Relaxed surfaces of Ba6Mg23 (Fm-3m)

Miller indices refer to the conventional cell with roughly a = 15.1 Å. A slab's termination, or an adsorbate's site, needn't be the most stable one. Unless it was free, the lattice is the bulk crystal's, which may come from another functional.

A (100) slab (12 Ba and 46 Mg atoms, net moment 0.4 μB), relaxed in PBEsol with the first 24 atoms held:
58
Lattice="10.6417 0 0 0 10.6417 0 0 0 29.0089" pbc="T T F"
Mg 2.66 2.66 11.662
Mg 7.981 2.66 11.662
Mg 2.66 7.981 11.662
Mg 7.981 7.981 11.662
Ba 5.321 5.321 12.232
Mg 5.321 1.566 12.77
Mg 1.566 5.321 12.77
Mg 9.075 5.321 12.77
Mg 5.321 9.075 12.77
Mg 2.603 0 13.584
Mg 8.039 0 13.584
Mg 0 2.603 13.584
Mg 0 8.039 13.584
Mg 0 0 15.425
Mg 5.321 0 15.425
Ba 3.063 3.063 15.425
Ba 7.579 3.063 15.425
Mg 0 5.321 15.425
Ba 3.063 7.579 15.425
Ba 7.579 7.579 15.425
Mg 2.603 0 17.265
Mg 8.039 0 17.265
Mg 0 2.603 17.265
Mg 0 8.039 17.265
Ba 2.471 2.471 7.762
Ba 8.171 2.471 7.762
Ba 2.471 8.171 7.762
Ba 8.171 8.171 7.762
Mg 5.321 0 7.956
Mg 0 5.321 7.956
Mg 5.321 5.321 8.316
Mg 5.321 2.655 9.869
Mg 2.655 5.321 9.869
Mg 7.986 5.321 9.869
Mg 5.321 7.986 9.869
Mg 3.686 0 10.507
Mg 6.955 0 10.507
Mg 0 3.686 10.507
Mg 0 6.955 10.507
Ba 0 0 10.981
Mg 5.321 1.575 18.003
Mg 1.575 5.321 18.003
Mg 9.067 5.321 18.003
Mg 5.321 9.067 18.003
Ba 5.321 5.321 18.129
Mg 2.619 2.619 19.172
Mg 8.022 2.619 19.172
Mg 2.619 8.022 19.172
Mg 8.022 8.022 19.172
Ba 0 0 19.868
Mg 3.785 0 20.277
Mg 6.857 0 20.277
Mg 0 3.785 20.277
Mg 0 6.857 20.277
Mg 5.321 2.958 20.736
Mg 2.958 5.321 20.736
Mg 7.684 5.321 20.736
Mg 5.321 7.684 20.736

A (100) slab (12 Ba and 46 Mg atoms, net moment 0.2 μB), relaxed in PBEsol with the first 25 atoms held:
58
Lattice="10.6417 0 0 0 10.6417 0 0 0 30.8496" pbc="T T F"
Ba 5.321 5.321 12.232
Mg 5.321 1.566 12.77
Mg 1.566 5.321 12.77
Mg 9.075 5.321 12.77
Mg 5.321 9.075 12.77
Mg 2.603 0 13.584
Mg 8.039 0 13.584
Mg 0 2.603 13.584
Mg 0 8.039 13.584
Mg 0 0 15.425
Mg 5.321 0 15.425
Ba 3.063 3.063 15.425
Ba 7.579 3.063 15.425
Mg 0 5.321 15.425
Ba 3.063 7.579 15.425
Ba 7.579 7.579 15.425
Mg 2.603 0 17.265
Mg 8.039 0 17.265
Mg 0 2.603 17.265
Mg 0 8.039 17.265
Mg 5.321 1.566 18.08
Mg 1.566 5.321 18.08
Mg 9.075 5.321 18.08
Mg 5.321 9.075 18.08
Ba 5.321 5.321 18.618
Ba 2.305 2.305 7.811
Ba 8.337 2.305 7.811
Ba 2.305 8.337 7.811
Ba 8.337 8.337 7.811
Mg 5.321 0 7.954
Mg 0 5.321 7.954
Mg 5.321 2.733 9.804
Mg 2.733 5.321 9.804
Mg 7.908 5.321 9.804
Mg 5.321 7.908 9.804
Mg 3.705 0 10.521
Mg 6.937 0 10.521
Mg 0 3.705 10.521
Mg 0 6.937 10.521
Ba 0 0 11.015
Mg 2.659 2.659 11.63
Mg 7.982 2.659 11.63
Mg 2.659 7.982 11.63
Mg 7.982 7.982 11.63
Mg 2.612 2.612 19.2
Mg 8.029 2.612 19.2
Mg 2.612 8.029 19.2
Mg 8.029 8.029 19.2
Ba 0 0 19.853
Mg 3.744 0 20.304
Mg 6.897 0 20.304
Mg 0 3.744 20.304
Mg 0 6.897 20.304
Mg 5.321 2.6 20.932
Mg 2.6 5.321 20.932
Mg 8.042 5.321 20.932
Mg 5.321 8.042 20.932
Mg 5.321 5.321 22.122

A (111) slab (12 Ba and 46 Mg atoms, net moment 0.4 μB), relaxed in PBEsol with the first 29 atoms held:
58
Lattice="10.6417 0 0 -5.3208 9.2159 0 0 0 32.8013" pbc="T T F"
Mg 5.321 0.066 12.338
Mg 2.718 4.575 12.338
Mg 7.924 4.575 12.338
Mg 0 6.144 13.147
Mg 0 3.072 13.401
Mg 5.321 3.072 13.401
Mg -2.66 7.68 13.401
Mg 2.66 7.68 13.401
Mg 0 0 13.655
Mg 2.718 1.569 14.463
Mg 7.924 1.569 14.463
Mg 5.321 6.078 14.463
Ba -2.258 4.84 15.902
Ba 2.258 4.84 15.902
Ba 0 8.751 15.902
Mg 0 1.809 16.212
Mg -3.754 8.312 16.212
Mg 3.754 8.312 16.212
Mg 5.321 3.072 16.589
Mg 2.66 1.536 17.745
Mg 7.981 1.536 17.745
Mg 5.321 6.144 17.745
Mg 0 0 18.902
Mg 5.321 1.263 19.278
Mg 3.754 3.976 19.278
Mg 6.887 3.976 19.278
Ba 0 3.537 19.589
Ba -2.258 7.448 19.589
Ba 2.258 7.448 19.589
Mg 0 6.144 8.277
Mg 5.321 0.034 9.184
Mg 2.69 4.591 9.184
Mg 7.952 4.591 9.184
Mg 5.321 3.072 10.218
Mg 0 4.274 10.626
Mg -1.62 7.079 10.626
Mg 1.62 7.079 10.626
Ba 2.305 1.331 10.873
Ba 8.337 1.331 10.873
Ba 5.321 6.555 10.873
Mg 2.606 1.505 21.026
Mg 8.035 1.505 21.026
Mg 5.321 6.207 21.026
Mg 5.321 3.072 21.947
Mg 5.321 0.051 22.122
Mg 2.705 4.582 22.122
Mg 7.937 4.582 22.122
Mg 0 0 22.184
Mg 0 6.144 22.209
Mg 0 3.082 23.038
Mg -2.652 7.675 23.038
Mg 2.652 7.675 23.038
Ba 2.893 1.67 24.617
Ba 7.749 1.67 24.617
Ba 5.321 5.876 24.617
Mg -1.561 5.243 24.836
Mg 1.561 5.243 24.836
Mg 0 7.947 24.836

A (110) slab (12 Ba and 46 Mg atoms), relaxed in PBEsol with the first 27 atoms held:
58
Lattice="10.6417 0 0 0 15.0496 0 0 0 24.8753" pbc="T T F"
Mg 5.321 0 11.654
Mg 3.754 2.655 11.654
Mg 6.887 2.655 11.654
Ba 0 3.193 11.654
Mg 2.603 5.684 11.654
Mg 8.039 5.684 11.654
Mg 0 7.525 11.654
Mg 5.321 7.525 11.654
Mg 2.603 9.365 11.654
Mg 8.039 9.365 11.654
Ba 0 11.856 11.654
Mg 3.754 12.395 11.654
Mg 6.887 12.395 11.654
Mg 5.321 4.87 13.221
Mg 5.321 10.18 13.221
Ba 2.258 0 13.912
Ba 8.384 0 13.912
Mg 2.66 3.762 14.315
Mg 7.981 3.762 14.315
Mg 0 5.684 14.258
Mg 0 9.365 14.258
Mg 2.66 11.287 14.315
Mg 7.981 11.287 14.315
Mg 5.321 1.841 14.372
Mg 5.321 13.209 14.372
Ba 3.063 7.525 14.717
Ba 7.579 7.525 14.717
Mg 0 2.821 8.104
Mg 0 12.229 8.104
Ba 3.002 7.525 8.558
Ba 7.64 7.525 8.558
Mg 5.321 1.945 9.05
Mg 5.321 13.104 9.05
Mg 2.669 3.823 9.059
Mg 7.973 3.823 9.059
Mg 2.669 11.226 9.059
Mg 7.973 11.226 9.059
Mg 0 5.781 9.198
Mg 0 9.269 9.198
Ba 2.245 0 9.315
Ba 8.396 0 9.315
Mg 5.321 4.95 10.049
Mg 5.321 10.099 10.049
Mg 0 2.651 15.414
Mg 0 12.399 15.414
Mg 0 0 16.823
Mg 5.321 0 16.813
Mg 2.667 1.746 16.863
Mg 7.975 1.746 16.863
Mg 0 7.525 16.889
Mg 2.667 13.303 16.863
Mg 7.975 13.303 16.863
Mg 1.579 4.827 16.977
Mg 9.062 4.827 16.977
Mg 1.579 10.222 16.977
Mg 9.062 10.222 16.977
Ba 5.321 4.212 17.064
Ba 5.321 10.838 17.064

A (331) slab (18 Ba and 69 Mg atoms), relaxed in PBEsol with the first 36 atoms held:
87
Lattice="10.6417 0 0 5.3208 23.1929 0 0 0 26.8037" pbc="T T F"
Mg 9.075 20.609 11.353
Mg 12.208 20.609 11.353
Ba 5.321 20.085 11.476
Mg 10.642 12.926 11.554
Mg 10.642 6.13 11.973
Ba 3.063 8.027 11.999
Ba 7.579 8.027 11.999
Mg 7.924 17.66 12.048
Mg 13.359 17.66 12.048
Mg 2.66 4.272 12.47
Mg 7.981 4.272 12.47
Mg 5.321 15.869 12.47
Mg 10.642 15.869 12.47
Ba 2.258 0.518 12.941
Ba 8.384 0.518 12.941
Mg 7.924 14.077 12.892
Mg 13.359 14.077 12.892
Mg 5.321 2.415 12.967
Mg 10.642 18.812 13.385
Ba 5.321 11.653 13.464
Mg 9.075 11.129 13.587
Mg 12.208 11.129 13.587
Mg 10.642 3.445 13.789
Mg 10.642 22.025 13.811
Mg 10.642 8.545 14.196
Mg 7.981 20.141 14.196
Mg 13.302 20.141 14.196
Mg 10.642 13.644 14.604
Mg 5.321 18.258 14.581
Mg 1.566 5.961 14.805
Mg 9.075 5.961 14.805
Ba 5.321 5.437 14.929
Mg 5.321 21.47 15.007
Mg 5.321 14.674 15.426
Ba 8.384 16.572 15.451
Ba 12.9 16.572 15.451
Ba 10.642 11.33 8.001
Mg 3.754 11.952 7.995
Mg 6.888 11.952 7.995
Mg 2.658 9.01 8.745
Mg 7.983 9.01 8.745
Mg 5.321 7.357 9.174
Mg 10.642 7.375 9.193
Mg 7.864 18.807 9.185
Mg 13.419 18.807 9.185
Ba 8.349 15.155 9.43
Ba 12.934 15.155 9.43
Mg 2.648 5.654 9.525
Mg 7.994 5.654 9.525
Mg 5.321 17.04 9.673
Ba 10.642 3.205 9.894
Mg 5.321 10.246 10.018
Mg 3.742 2.662 10.113
Mg 6.9 2.662 10.113
Mg 10.642 18.093 10.284
Mg 5.321 13.499 10.379
Mg 5.321 0.059 10.827
Mg 8.01 11.614 10.76
Mg 13.274 11.614 10.76
Mg 5.321 5.111 11.156
Mg 10.642 9.717 11.196
Mg 2.696 2.977 15.542
Mg 7.946 2.977 15.542
Mg 5.321 1.24 15.645
Mg 7.988 12.817 15.874
Mg 13.296 12.817 15.874
Mg 10.642 1.215 15.974
Mg 10.642 10.986 16.298
Mg 8.073 22.616 16.379
Mg 13.21 22.616 16.379
Ba 3.092 9.065 16.46
Ba 7.55 9.065 16.46
Mg 10.642 4.118 16.905
Ba 10.642 20.141 16.957
Mg 5.321 12.082 17.081
Mg 6.887 19.708 17.079
Mg 14.397 19.708 17.079
Mg 10.642 7.266 17.18
Mg 5.321 17.055 17.447
Mg 2.65 5.412 17.606
Mg 7.991 5.412 17.606
Mg 5.321 3.424 17.866
Mg 5.321 22.237 18.067
Mg 5.321 6.597 18.312
Mg 5.321 0.214 18.364
Ba 2.272 1.905 18.948
Ba 8.37 1.905 18.948
